Relaxed point defects in Li5TaO5 (C2/m)

Each is one defect in a periodic cell, named by the atoms that it adds and removes. Nearby atoms may have rearranged, and its site needn't be the most stable one. Unless it was free, the lattice is the bulk crystal's, which may come from another functional.

N in place of one O atom (Li40NO39Ta8, charge +1), loosely relaxed in r2SCAN:
88
Lattice="9.7086 0 0.0067 1.8551 7.9852 -5.4887 -1.8551 7.9852 5.4887" pbc="T T T"
Li 4.322 7.957 -4.673
O 9.635 7.932 -4.564
O 7.502 5.942 -3.701
O 2.619 7.919 -3.683
O 7.521 9.956 -3.694
Li 3.042 5.983 -3.451
Li 7.763 7.939 -3.494
Li 3.005 9.943 -3.441
Ta 10.491 7.889 -2.902
Ta 0.96 3.952 -2.691
Ta 5.781 5.957 -2.714
O 5.83 7.964 -2.652
Ta 5.797 9.977 -2.736
Ta 0.957 11.95 -2.695
N 0.955 9.863 -2.503
O 1.1 5.996 -2.408
Li 3.825 8.001 -2.081
Li 3.709 3.917 -1.975
Li 8.55 9.975 -1.973
Li 3.712 12.022 -2.022
Li 8.479 5.923 -1.907
O 8.811 7.834 -1.874
O 4.033 6.038 -1.763
O 4.078 9.963 -1.758
O 8.914 12.036 -1.757
O 8.927 3.979 -1.75
O 1.304 9.05 -1.248
O 6.722 1.976 -1.006
O 1.918 3.864 -0.963
O 6.714 5.903 -0.968
O 6.752 10.043 -0.996
O 1.906 12.055 -0.968
O 6.682 13.95 -1.033
Li 7.155 7.956 -0.886
Li 2.382 1.943 -0.834
Li 7.246 3.942 -0.791
Li 2.4 5.732 -0.838
Li 7.266 11.988 -0.809
Li 2.379 13.984 -0.842
Li 2.545 10.257 -0.733
Li 9.551 8.16 -0.056
Li 4.828 1.947 0.002
Li 0.019 3.906 0.049
Li 4.876 5.979 -0.004
Li 4.941 9.994 0.015
Li 0.02 12.02 0.035
Li 4.804 13.964 -0.014
Li 7.271 1.961 0.794
Li 7.234 13.924 0.751
Li 2.516 3.898 0.893
Li 7.374 5.995 0.867
Li 7.377 9.997 0.868
Li 2.514 12.045 0.917
O 2.997 1.894 1.017
O 2.973 6.058 0.952
O 7.815 8.007 0.96
O 3.032 9.968 1.004
O 2.996 14.009 1.018
O 7.898 3.799 1.058
Li 2.607 8.019 1.059
O 7.891 12.098 1.06
O 0.799 7.997 1.705
O 0.835 3.972 1.811
O 5.672 5.948 1.777
O 5.694 10.025 1.809
O 0.826 11.993 1.826
Li 1.164 5.982 1.919
Li 1.198 9.977 1.928
Li 6.084 3.969 1.983
Li 6.035 7.989 1.955
Li 6.095 11.982 1.997
O 3.857 3.981 2.646
O 8.775 5.987 2.648
Ta 3.923 5.984 2.704
O 3.975 7.986 2.696
Ta 8.776 7.962 2.687
Ta 3.945 9.989 2.749
O 8.769 9.974 2.694
O 3.835 11.967 2.752
Li 6.658 5.978 3.495
Li 1.777 7.973 3.509
Li 6.69 9.969 3.512
O 2.182 6.014 3.658
O 7.05 7.969 3.664
O 2.199 9.916 3.689
O -0.013 7.963 4.449
Li 5.331 7.967 4.545
Li -1.779 7.957 5.399

N in place of one O atom (Li40NO39Ta8, charge +3), loosely relaxed in r2SCAN:
88
Lattice="9.7086 0 0.0067 1.8551 7.9852 -5.4887 -1.8551 7.9852 5.4887" pbc="T T T"
Li 4.376 7.957 -4.65
O 9.646 7.908 -4.519
O 7.56 5.975 -3.68
O 7.518 9.977 -3.678
O 2.685 7.926 -3.639
Li 3.116 5.952 -3.538
Li 7.816 7.987 -3.495
Li 3.01 9.921 -3.466
Ta 10.584 7.946 -2.904
O 0.989 9.933 -2.786
Ta 10.635 11.94 -2.751
Ta 5.856 5.966 -2.719
O 5.831 7.983 -2.695
Ta 5.779 9.991 -2.748
O 5.839 3.981 -2.62
O 0.976 5.988 -2.631
Li 3.911 7.955 -2.078
Li 3.747 3.906 -1.959
Li 8.518 9.993 -1.953
Li 3.664 11.985 -2.027
Li 8.583 5.964 -1.902
O 8.918 3.981 -1.764
O 4.036 9.935 -1.775
O 8.905 11.959 -1.792
O 4.118 5.973 -1.73
O 9.009 8.021 -1.706
Li 2.355 5.672 -1.242
O 6.73 1.914 -0.969
O 1.913 3.919 -0.966
O 6.807 6.014 -0.984
O 6.701 10.063 -1.003
O 1.864 12.001 -1.012
N 1.844 8.131 -0.856
O 6.755 13.91 -0.928
Li 2.356 1.938 -0.845
Li 7.232 3.984 -0.84
Li 7.197 8 -0.839
Li 2.41 10.15 -0.758
Li 7.325 11.894 -0.751
Li 2.342 13.942 -0.817
O 2.254 7.136 -0.194
Li 5.142 5.988 -0.095
Li 4.846 1.936 0.013
Li 0.007 3.983 0.006
Li 4.864 10.013 0.027
Li 0.057 11.977 0.013
Li 4.753 13.935 0.097
Li 9.471 8.059 0.157
Li 7.328 2.033 0.843
Li 2.448 3.725 0.861
Li 7.413 5.974 0.875
Li 7.328 9.967 0.871
Li 2.499 11.995 0.863
Li 7.366 13.9 0.91
O 2.971 1.893 1.016
O 7.832 3.961 1.008
O 7.793 7.998 1.03
O 3.025 10.094 1.048
O 7.876 11.977 1.036
O 3.043 13.949 1.028
Li 2.515 8.297 1.193
O 5.555 5.954 1.745
O 0.815 4.033 1.779
O 0.771 7.984 1.826
O 5.68 9.959 1.831
O 0.83 11.991 1.832
Li 6.048 3.967 1.936
Li 6.016 7.986 1.952
Li 1.159 10.028 2.029
Li 6.067 11.951 2.015
Li 0.938 5.999 2.079
O 3.772 4.06 2.535
O 3.866 7.908 2.612
O 8.737 5.972 2.708
Ta 8.741 7.971 2.781
O -0.933 9.96 2.787
Ta 3.957 10.004 2.785
Ta -0.925 11.916 2.762
Ta 4.023 5.976 2.964
Li 6.807 5.944 3.495
Li 6.679 9.964 3.547
O 2.196 5.99 3.633
Li 1.765 7.973 3.555
O 7.009 7.932 3.725
O 2.204 9.916 3.715
O -0.03 7.922 4.518
Li 5.397 8.028 4.675
Li -1.769 7.934 5.447

N in place of one O atom (Li40NO39Ta8, atomic moments summing to 0.7 μB), loosely relaxed in r2SCAN:
88
Lattice="9.7086 0 0.0067 1.8551 7.9852 -5.4887 -1.8551 7.9852 5.4887" pbc="T T T"
Li 4.35 7.979 -4.641
O 9.705 8.025 -4.482
O 7.525 5.983 -3.693
O 2.675 7.922 -3.705
O 7.516 9.982 -3.697
Li 3.047 5.971 -3.519
Li 7.892 7.978 -3.491
Li 3.016 9.98 -3.497
O 0.929 5.958 -2.745
Ta 5.783 5.984 -2.743
O 5.784 7.981 -2.743
Ta 10.635 7.962 -2.74
N 0.928 9.981 -2.746
Ta 5.783 9.98 -2.742
Li 3.662 3.985 -1.978
Li 8.517 5.971 -1.966
Li 3.671 7.978 -1.993
Li 8.548 9.981 -1.988
Li 3.673 11.983 -1.995
O 8.895 3.98 -1.781
O 4.04 5.985 -1.793
O 8.889 7.923 -1.781
O 4.049 9.98 -1.788
O 8.89 12.04 -1.78
O 6.706 1.997 -0.995
O 1.866 3.985 -0.998
O 6.706 5.973 -0.989
O 1.858 8.026 -1.004
O 6.721 9.982 -0.999
O 1.86 11.936 -1.004
O 6.705 13.989 -0.989
Li 2.359 1.996 -0.841
Li 7.209 3.983 -0.846
Li 2.362 5.968 -0.848
Li 7.214 7.978 -0.845
Li 2.402 9.981 -0.819
Li 7.215 11.983 -0.844
Li 2.362 13.994 -0.847
Li 0.018 0.006 -0.003
Li 4.84 1.996 0
Li 0.018 3.986 -0.003
Li 4.855 5.989 0.002
Li 9.691 7.991 0.006
Li 4.869 9.981 0.003
Li 9.69 11.971 0.007
Li 4.854 13.974 0.001
Li 7.307 1.996 0.823
Li 2.495 3.998 0.847
Li 2.5 7.994 0.85
Li 7.351 9.98 0.845
Li 2.5 11.968 0.85
Li 7.346 13.953 0.85
Li 7.346 6.008 0.85
O 2.989 1.996 1.002
O 7.851 3.952 1.008
O 3.004 6.004 0.991
O 7.845 7.991 1
O 3.004 9.981 0.998
O 7.845 11.969 1
O 3.003 13.957 0.992
O 0.821 4.053 1.783
O 5.669 5.992 1.796
O 0.814 7.997 1.786
O 5.67 9.98 1.796
O 0.814 11.965 1.785
Li 6.039 3.999 1.997
Li 1.191 6.006 1.969
Li 6.047 7.991 1.981
Li 1.19 9.981 1.972
Li 6.048 11.97 1.981
Ta -0.927 4.015 2.743
O 3.925 3.997 2.746
O -0.925 6.019 2.744
Ta 3.928 5.994 2.746
O 3.928 7.987 2.746
Ta 8.781 7.995 2.749
Ta 3.928 9.98 2.746
O 8.781 9.981 2.749
Ta -0.928 11.966 2.743
O 3.927 11.975 2.746
Li 6.662 6.006 3.523
Li 1.806 7.992 3.512
Li 6.665 9.981 3.52
O 2.184 5.995 3.695
O 7.04 7.997 3.706
O 2.184 9.981 3.695
O 0.009 7.993 4.492
Li 5.354 7.994 4.641

N in place of one O atom (Li40NO39Ta8, charge +2, atomic moments summing to 0.7 μB), loosely relaxed in r2SCAN:
88
Lattice="9.7086 0 0.0067 1.8551 7.9852 -5.4887 -1.8551 7.9852 5.4887" pbc="T T T"
Li 4.342 7.961 -4.681
O 9.627 7.877 -4.58
O 7.498 5.949 -3.691
O 2.596 7.993 -3.659
O 7.534 9.947 -3.686
Li 3.056 5.976 -3.453
Li 7.734 7.94 -3.496
Li 3.117 9.95 -3.503
Ta 10.477 7.824 -2.933
Ta 0.957 3.949 -2.697
Ta 5.781 5.961 -2.716
O 5.831 7.971 -2.655
Ta 5.805 9.984 -2.737
N 0.958 9.854 -2.458
O 1.103 5.997 -2.425
Li 3.862 8 -2.08
Li 3.71 3.913 -1.972
Li 3.725 12.018 -2.019
Li 8.458 5.916 -1.902
O 8.837 7.885 -1.86
Li 8.457 9.979 -1.939
O 8.925 3.985 -1.755
O 4.033 6.043 -1.767
O 4.08 9.955 -1.766
O 8.931 11.959 -1.767
O 1.314 9.154 -1.32
O 6.726 1.976 -0.998
O 1.907 3.863 -0.961
O 6.714 5.915 -0.972
O 6.744 10.035 -0.987
O 1.907 12.064 -0.973
O 6.687 13.925 -1.042
Li 7.129 7.961 -0.877
Li 2.394 1.948 -0.83
Li 7.244 3.949 -0.79
Li 2.41 5.722 -0.838
Li 7.259 11.975 -0.81
Li 2.392 13.993 -0.827
Li 2.592 10.305 -0.704
Li 4.833 1.944 0
Li 0.023 3.883 0.036
Li 4.871 5.979 -0.003
Li 9.501 8.111 -0.006
Li 4.951 9.981 0.017
Li 0.031 11.996 0.038
Li 4.802 13.961 -0.013
Li 7.209 13.889 0.736
Li 7.269 1.977 0.785
Li 2.53 3.904 0.89
Li 7.353 6.002 0.854
Li 7.366 10.004 0.869
Li 2.521 12.059 0.929
O 3.007 1.893 1.014
O 2.963 6.042 0.952
O 7.813 8.002 0.967
O 3.03 9.95 1.011
O 2.983 14.021 1.025
O 7.902 3.813 1.064
Li 2.623 8.007 1.083
O 7.893 12.087 1.056
O 0.791 7.994 1.695
O 0.821 3.901 1.824
O 5.672 5.94 1.779
O 5.693 10.02 1.812
O 0.829 11.992 1.828
Li 1.193 6.01 1.914
Li 1.218 9.979 1.926
Li 6.083 3.956 1.969
Li 6.03 7.986 1.952
Li 6.081 11.978 1.997
O 3.855 3.978 2.645
O 8.774 6 2.648
Ta 3.924 5.97 2.705
O 3.975 7.97 2.703
Ta 8.772 8.011 2.696
O 8.764 9.983 2.695
O 3.837 11.968 2.747
Ta -0.897 4.08 2.783
Ta 3.947 9.981 2.754
Li 6.636 5.982 3.503
Li 1.782 7.972 3.518
Li 6.666 9.973 3.52
O 2.181 6.009 3.657
O 7.049 7.965 3.665
O 2.197 9.917 3.688
O -0.02 7.965 4.447
Li 5.311 7.955 4.526
Li -1.773 7.964 5.386

Rh in place of one Ta atom (Li40O40RhTa7, charge -2), loosely relaxed in r2SCAN:
88
Lattice="9.7086 0 0.0067 1.8551 7.9852 -5.4887 -1.8551 7.9852 5.4887" pbc="T T T"
Li 11.438 7.984 -5.382
Li 4.325 7.983 -4.673
O 9.663 7.984 -4.574
O 2.717 7.984 -3.776
O 7.53 5.975 -3.683
O 7.529 9.991 -3.684
Li 2.99 6.067 -3.518
Li 8.059 7.984 -3.477
Li 2.992 9.901 -3.519
Ta 0.928 4.064 -2.749
Ta 5.783 6.003 -2.744
O 10.635 5.968 -2.742
Rh 0.928 7.983 -2.749
O 5.784 7.986 -2.746
Ta 5.784 9.965 -2.744
O 10.635 9.999 -2.74
Ta 0.928 11.906 -2.748
Li 3.649 4.006 -1.988
Li 8.579 6.067 -1.973
Li 3.504 7.984 -2.012
Li 8.578 9.9 -1.972
Li 3.65 11.962 -1.989
O 8.89 3.979 -1.78
O 4.036 5.977 -1.805
O 4.036 9.991 -1.806
O 8.89 11.988 -1.78
O 8.847 7.983 -1.713
O 6.705 2.011 -0.998
O 1.867 3.974 -0.994
O 6.684 5.981 -0.981
O 6.684 9.986 -0.982
O 1.867 11.993 -0.994
O 6.706 13.957 -0.997
Li 2.346 1.991 -0.861
Li 2.323 6.056 -0.87
O 1.9 7.983 -0.914
Li 2.323 9.911 -0.871
Li 2.346 13.977 -0.861
Li 7.221 3.999 -0.836
Li 7.24 7.983 -0.816
Li 7.22 11.969 -0.836
Li 0.125 7.983 -0.106
Li 4.87 1.988 0.01
Li 0.001 3.991 -0.004
Li 4.843 5.994 -0.01
Li 4.842 9.972 -0.011
Li 0.001 11.977 -0.004
Li 4.869 13.979 0.011
Li 2.49 3.984 0.836
Li 2.493 7.984 0.843
Li 2.49 11.984 0.836
Li 7.387 1.927 0.87
Li 7.366 5.991 0.861
Li 7.365 9.976 0.86
Li 7.387 14.041 0.871
O 3.026 2.002 0.983
O 7.844 4.008 0.993
O 3.005 5.971 0.997
O 7.804 7.983 1.029
O 3.005 9.995 0.997
O 7.843 11.958 0.994
O 3.026 13.965 0.982
O 0.821 4.001 1.779
O 5.668 5.987 1.795
O 0.819 7.983 1.788
O 5.668 9.979 1.794
O 0.821 11.966 1.78
Li 6.061 3.978 1.989
Li 1.161 5.985 1.976
Li 6.053 7.984 1.993
Li 1.161 9.982 1.975
Li 6.061 11.99 1.989
O 3.928 3.988 2.745
O -0.926 5.986 2.74
Ta 3.929 5.972 2.744
Ta -0.927 7.983 2.741
O 3.926 7.984 2.744
O -0.924 9.982 2.74
Ta 3.928 9.994 2.743
O 3.929 11.978 2.744
Li 6.694 5.986 3.513
Li 1.804 7.983 3.495
Li 6.693 9.981 3.513
O 2.188 5.987 3.694
O 7.037 7.984 3.701
O 2.188 9.981 3.694
O 0.053 7.984 4.459
Li 5.362 7.984 4.646

Rh in place of one Ta atom (Li40O40RhTa7, atomic moments summing to 1.9 μB), loosely relaxed in r2SCAN:
88
Lattice="9.7086 0 0.0067 1.8551 7.9852 -5.4887 -1.8551 7.9852 5.4887" pbc="T T T"
Li 1.88 7.983 -5.469
Li 4.366 7.983 -4.654
O 9.74 7.983 -4.433
O 7.529 5.997 -3.692
O 2.673 7.983 -3.721
O 7.529 9.97 -3.691
Li 3.019 6.009 -3.518
Li 7.929 7.984 -3.466
Li 3.019 9.958 -3.518
Ta 0.928 4.029 -2.748
Ta 5.783 5.992 -2.744
O 10.637 5.999 -2.743
Rh 0.928 7.983 -2.748
O 5.783 7.984 -2.746
O 0.928 9.969 -2.748
Ta 5.783 9.976 -2.744
Ta 0.928 11.939 -2.748
Li 3.665 3.992 -1.987
Li 8.547 6.009 -1.972
Li 3.636 7.983 -2.024
Li 8.547 9.959 -1.972
Li 3.665 11.975 -1.987
O 8.895 3.986 -1.786
O 4.037 5.998 -1.798
O 8.892 7.984 -1.768
O 4.037 9.97 -1.797
O 8.895 11.982 -1.786
O 1.825 7.984 -1.057
O 6.714 1.976 -0.988
O 1.865 3.996 -1
O 6.707 5.988 -0.993
O 6.707 9.981 -0.993
O 1.866 11.972 -1
O 6.714 13.992 -0.988
Li 2.355 2.001 -0.853
Li 2.353 5.962 -0.865
Li 2.352 10.005 -0.865
Li 2.356 13.967 -0.853
Li 7.216 3.995 -0.844
Li 7.2 7.984 -0.834
Li 7.216 11.972 -0.844
Li 4.855 1.989 0.003
Li 0.001 3.991 -0.004
Li 4.856 5.994 -0.004
Li 9.685 7.984 -0.02
Li 4.856 9.973 -0.003
Li 0.001 11.976 -0.004
Li 4.855 13.979 0.003
Li 2.495 3.987 0.843
Li 2.494 11.98 0.844
Li 7.358 2.02 0.865
Li 7.355 5.982 0.853
Li 2.506 7.984 0.868
Li 7.354 9.985 0.853
Li 7.359 13.947 0.866
O 3.003 1.995 0.993
O 7.845 3.986 0.999
O 2.997 6.006 0.988
O 7.838 7.983 1.005
O 2.996 9.96 0.988
O 7.845 11.979 0.999
O 3.004 13.971 0.993
O 0.816 3.996 1.785
O 5.668 5.986 1.796
O 0.811 7.983 1.771
O 5.668 9.981 1.797
O 0.816 11.97 1.785
Li 6.046 3.99 1.987
Li 1.176 5.981 1.975
Li 6.046 7.984 1.982
Li 1.175 9.986 1.975
Li 6.046 11.977 1.986
O 3.928 3.991 2.745
O -0.926 5.977 2.741
Ta 3.928 5.985 2.744
Ta -0.927 7.982 2.741
O 3.927 7.983 2.744
O -0.926 9.99 2.741
Ta 3.928 9.981 2.744
O 3.928 11.975 2.744
Li 6.68 5.981 3.514
Li 1.809 7.984 3.506
Li 6.68 9.986 3.514
O 2.187 5.986 3.692
O 7.045 7.984 3.717
O 2.187 9.982 3.692
O 0.018 7.984 4.484
Li 5.349 7.984 4.621

Rh in place of one Ta atom (Li40O40RhTa7, charge +2, atomic moments summing to 1.9 μB), loosely relaxed in r2SCAN:
88
Lattice="9.7086 0 0.0067 1.8551 7.9852 -5.4887 -1.8551 7.9852 5.4887" pbc="T T T"
Li 4.378 7.983 -4.651
O 9.749 7.983 -4.438
O 7.525 6.005 -3.698
O 2.619 7.982 -3.677
O 7.524 9.962 -3.697
Li 3.026 5.977 -3.502
Li 7.892 7.984 -3.501
Li 3.027 9.989 -3.502
O 5.783 4 -2.745
Ta 10.636 3.998 -2.742
Ta 5.784 5.988 -2.746
O 10.636 6.03 -2.743
O 5.783 7.983 -2.746
Rh 10.634 7.983 -2.739
O 0.928 9.938 -2.748
Ta 5.784 9.979 -2.744
O 5.783 11.968 -2.743
Ta 10.636 11.968 -2.742
Li 3.672 3.99 -1.974
Li 8.54 5.979 -1.988
Li 3.671 7.984 -1.988
Li 8.54 9.989 -1.987
Li 3.672 11.978 -1.974
O 8.9 4.006 -1.793
O 4.042 6.006 -1.793
O 8.944 7.985 -1.811
O 4.041 9.962 -1.791
O 8.9 11.962 -1.792
O 1.817 7.984 -1.051
O 6.721 1.981 -0.992
O 1.858 4.004 -0.998
O 6.728 6 -1.003
O 6.728 9.969 -1.001
O 1.858 11.966 -0.998
O 6.722 13.987 -0.993
Li 2.361 5.957 -0.851
Li 2.36 10.011 -0.85
Li 2.359 13.971 -0.85
Li 2.358 1.996 -0.85
Li 7.217 3.996 -0.848
Li 7.188 7.984 -0.837
Li 7.217 11.971 -0.847
Li 4.858 1.991 -0.004
Li 0.001 3.992 -0.004
Li 4.853 5.992 0.004
Li 9.679 7.984 0.019
Li 4.852 9.975 0.005
Li 0.001 11.976 -0.004
Li 4.859 13.977 -0.005
Li 2.494 3.987 0.847
Li 7.352 5.985 0.85
Li 2.494 11.981 0.847
Li 7.35 2.025 0.851
Li 2.513 7.983 0.892
Li 7.352 9.981 0.85
Li 7.351 13.941 0.85
O 2.981 1.983 1.002
O 7.853 3.979 0.997
O 2.99 6.001 0.992
O 7.86 7.983 0.992
O 2.989 9.965 0.993
O 7.853 11.986 0.997
O 2.982 13.983 1.001
O 0.811 3.976 1.793
O 5.666 5.983 1.793
O 0.81 7.983 1.787
O 5.665 9.982 1.794
O 0.81 11.99 1.792
Li 6.039 3.992 1.974
Li 1.185 5.984 1.973
Li 6.045 7.983 1.971
Li 1.185 9.983 1.974
Li 6.039 11.974 1.974
O -0.926 5.975 2.742
Ta 3.929 5.98 2.742
O 3.927 7.984 2.744
Ta 8.781 7.983 2.748
O -0.926 9.991 2.742
Ta 3.929 9.988 2.745
Li 6.67 5.984 3.514
Li 1.811 7.984 3.519
Li 6.67 9.983 3.515
O 2.19 5.985 3.694
O 7.045 7.984 3.703
O 2.19 9.985 3.695
O -0.004 7.984 4.497
Li 5.343 7.984 4.598
Li -1.824 7.984 5.47

Rh in place of one Ta atom (Li40O40RhTa7, charge +4), loosely relaxed in r2SCAN:
88
Lattice="9.7086 0 0.0067 1.8551 7.9852 -5.4887 -1.8551 7.9852 5.4887" pbc="T T T"
Li 4.429 7.961 -4.677
O 9.664 7.946 -4.53
O 7.505 5.977 -3.688
O 2.602 7.965 -3.652
O 7.55 9.915 -3.68
Li 3.04 5.971 -3.491
Li 7.727 7.94 -3.498
Li 3.092 9.951 -3.5
Rh 10.486 7.844 -2.936
Ta 5.768 5.965 -2.719
O 5.819 7.97 -2.688
Ta 5.813 9.976 -2.728
O 1.081 6.054 -2.626
O 10.515 9.818 -2.514
Li 3.854 8.005 -2.052
Li 3.71 3.938 -1.98
Li 3.718 11.996 -2
Li 8.46 5.881 -1.917
O 8.872 7.758 -1.869
Li 8.509 9.994 -1.944
O 8.925 3.986 -1.762
O 4.021 6.054 -1.778
O 4.083 9.949 -1.774
O 8.93 11.977 -1.77
O 1.31 9 -1.411
O 6.715 1.966 -0.999
O 1.885 3.954 -0.975
O 6.697 5.93 -0.974
O 6.759 10.004 -0.991
O 1.886 11.991 -0.99
O 6.705 13.981 -1.002
Li 7.11 7.955 -0.857
Li 2.39 1.962 -0.828
Li 7.229 3.954 -0.796
Li 2.444 5.761 -0.803
Li 7.244 11.976 -0.827
Li 2.398 13.978 -0.822
Li 2.572 10.236 -0.74
Li 4.839 1.961 -0.007
Li 0.008 3.897 0.04
Li 4.873 5.983 0.017
Li 9.539 8.1 0.004
Li 4.931 9.974 0.021
Li 0.03 11.992 0.024
Li 4.828 13.963 -0.02
Li 7.252 2.028 0.773
Li 7.346 6.021 0.849
Li 7.229 13.87 0.778
Li 2.52 3.924 0.895
Li 7.348 9.981 0.856
Li 2.521 12.026 0.907
O 3.007 1.931 1.016
O 2.984 6.032 0.974
O 7.833 8.003 0.974
O 3.017 9.93 0.997
O 2.984 14.003 1.016
O 7.901 3.801 1.068
Li 2.642 7.996 1.113
O 7.882 12.084 1.053
O 0.803 7.991 1.718
O 0.813 3.894 1.833
O 5.679 5.96 1.799
O 5.68 10.012 1.811
O 0.822 11.984 1.824
Li 1.208 5.997 1.923
Li 1.222 9.975 1.924
Li 6.063 3.97 1.987
Li 6.035 7.985 1.953
Li 6.052 11.967 1.995
O 3.916 3.976 2.694
Ta 3.93 5.974 2.721
O 8.787 5.999 2.652
O 3.958 7.978 2.726
Ta 8.786 8.003 2.705
Ta 3.936 9.988 2.748
O 8.777 9.984 2.709
O 3.857 11.976 2.733
Ta -0.905 4.12 2.773
Ta -0.905 11.9 2.78
Li 6.635 5.99 3.532
Li 1.802 7.973 3.533
Li 6.652 9.97 3.532
O 2.188 5.989 3.669
O 7.059 7.97 3.685
O 2.191 9.945 3.686
O -0.012 7.967 4.464
Li 5.273 7.979 4.454
Li -1.74 7.96 5.391

Rh in place of one Ta atom (Li40O40RhTa7, charge -1, atomic moments summing to 1 μB), relaxed in r2SCAN:
88
Lattice="9.7086 0 0.0067 1.8551 7.9852 -5.4887 -1.8551 7.9852 5.4887" pbc="T T T"
Li 11.49 7.987 -5.423
Li 4.336 7.985 -4.66
O 9.707 7.987 -4.515
O 7.529 5.989 -3.696
O 2.672 7.986 -3.726
O 7.529 9.982 -3.696
Li 3.004 6.026 -3.512
Li 7.996 7.987 -3.5
Li 3.009 9.945 -3.514
Ta 0.929 11.92 -2.751
Ta 10.638 4.053 -2.746
Ta 5.785 6 -2.749
O 10.636 5.979 -2.748
O 5.785 7.986 -2.75
Rh 10.637 7.989 -2.745
Ta 5.784 9.972 -2.748
O 10.636 9.996 -2.742
Li 3.656 3.999 -1.986
Li 8.565 6.027 -1.986
Li 3.569 7.986 -1.997
Li 8.562 9.946 -1.984
Li 3.656 11.974 -1.986
O 8.892 3.985 -1.788
O 4.039 5.991 -1.801
O 8.894 7.986 -1.77
O 4.039 9.982 -1.8
O 8.892 11.989 -1.788
O 6.71 1.997 -0.997
O 1.867 3.984 -0.999
O 6.704 5.993 -0.995
O 1.859 7.985 -0.981
O 6.705 9.98 -0.996
O 1.867 11.99 -0.998
O 6.711 13.976 -0.997
Li 2.346 1.998 -0.861
Li 2.332 6.016 -0.869
Li 2.331 9.956 -0.87
Li 2.347 13.974 -0.861
Li 7.22 3.999 -0.843
Li 7.233 7.985 -0.835
Li 7.22 11.975 -0.843
Li 0.076 7.986 -0.072
Li 4.861 1.991 0.001
Li 9.71 3.993 0
Li 4.853 5.997 -0.009
Li 4.852 9.975 -0.009
Li 0.002 11.978 -0.007
Li 4.862 13.981 0.001
Li 2.492 3.99 0.835
Li 2.497 7.985 0.844
Li 2.492 11.984 0.836
Li 7.381 1.972 0.863
Li 7.366 5.988 0.854
Li 7.365 9.983 0.853
Li 7.383 14 0.865
O 3.006 1.996 0.988
O 7.846 4.005 0.991
O 3.003 5.99 0.991
O 7.833 7.986 1.006
O 3.002 9.981 0.99
O 7.845 11.965 0.991
O 3.007 13.976 0.988
O 0.821 4.001 1.781
O 5.669 5.989 1.79
O 0.818 7.985 1.781
O 5.669 9.981 1.79
O 0.821 11.97 1.781
Li 6.056 3.989 1.979
Li 1.167 5.985 1.976
Li 6.052 7.986 1.98
Li 1.168 9.986 1.976
Li 6.056 11.983 1.979
O 3.929 3.992 2.741
O -0.925 5.984 2.737
Ta 3.929 5.984 2.742
Ta -0.925 7.983 2.739
O 3.928 7.986 2.741
O -0.924 9.986 2.738
Ta 3.929 9.988 2.741
O 3.93 11.98 2.74
Li 6.69 5.985 3.505
Li 1.807 7.986 3.502
Li 6.688 9.986 3.506
O 2.188 5.99 3.692
O 7.04 7.987 3.701
O 2.188 9.984 3.692
O 0.027 7.986 4.476
Li 5.36 7.986 4.639

Rh in place of one Ta atom (Li40O40RhTa7, charge +1, atomic moments summing to 2.8 μB), loosely relaxed in r2SCAN:
88
Lattice="9.7086 0 0.0067 1.8551 7.9852 -5.4887 -1.8551 7.9852 5.4887" pbc="T T T"
Li 4.386 7.983 -4.654
O 9.745 7.983 -4.441
O 7.528 6.006 -3.698
O 2.625 7.983 -3.678
O 7.527 9.961 -3.697
Li 3.037 5.978 -3.504
Li 7.894 7.984 -3.504
Li 3.038 9.989 -3.504
O 0.928 6.044 -2.748
Ta 5.784 5.989 -2.745
O 5.783 7.984 -2.745
Rh 10.636 7.984 -2.742
O 0.929 9.926 -2.748
Ta 5.784 9.978 -2.744
Li 3.671 3.992 -1.975
Li 8.528 5.979 -1.986
Li 3.671 7.984 -1.985
Li 8.528 9.989 -1.985
Li 3.671 11.976 -1.975
O 8.899 4.008 -1.794
O 4.038 6.007 -1.792
O 8.94 7.985 -1.81
O 4.038 9.962 -1.791
O 8.899 11.96 -1.794
O 6.719 1.979 -0.993
O 1.858 4.006 -1.002
O 6.727 6 -1.001
O 1.82 7.985 -1.048
O 6.726 9.969 -1.001
O 1.858 11.962 -1.001
O 6.719 13.989 -0.994
Li 2.359 2 -0.846
Li 7.213 3.997 -0.848
Li 2.362 5.955 -0.846
Li 7.179 7.984 -0.835
Li 2.362 10.013 -0.846
Li 7.213 11.971 -0.847
Li 2.358 13.967 -0.847
Li 4.856 1.99 -0.003
Li 0.001 3.991 -0.004
Li 4.855 5.992 0.002
Li 9.686 7.983 0.015
Li 4.855 9.975 0.003
Li 0.001 11.976 -0.004
Li 4.856 13.977 -0.004
Li 7.348 2.027 0.846
Li 2.497 3.986 0.846
Li 7.353 5.982 0.846
Li 7.352 9.986 0.847
Li 2.497 11.981 0.847
Li 7.349 13.939 0.846
Li 2.521 7.984 0.898
O 2.984 1.983 1.002
O 7.853 3.976 1
O 2.992 6.003 0.993
O 7.863 7.984 0.995
O 2.992 9.964 0.994
O 7.853 11.99 1.001
O 2.984 13.983 1.001
O 0.812 3.974 1.793
O 5.669 5.982 1.792
O 0.809 7.984 1.787
O 5.668 9.984 1.793
O 0.811 11.992 1.793
Li 6.041 3.99 1.974
Li 1.191 5.983 1.976
Li 6.043 7.983 1.97
Li 1.191 9.985 1.977
Li 6.041 11.977 1.974
O 3.928 3.986 2.744
Ta 8.781 3.997 2.747
O -0.926 5.97 2.741
Ta 3.929 5.985 2.744
O 3.927 7.984 2.744
Ta 8.781 7.979 2.748
O -0.926 9.993 2.741
Ta 3.929 9.982 2.745
O 3.928 11.98 2.744
Ta 8.781 11.976 2.747
Li 6.664 5.982 3.512
Li 1.812 7.984 3.519
Li 6.664 9.985 3.512
O 2.187 5.984 3.695
O 7.046 7.984 3.702
O 2.187 9.985 3.696
O -0.007 7.984 4.494
Li 5.335 7.984 4.591
Li -1.831 7.983 5.474
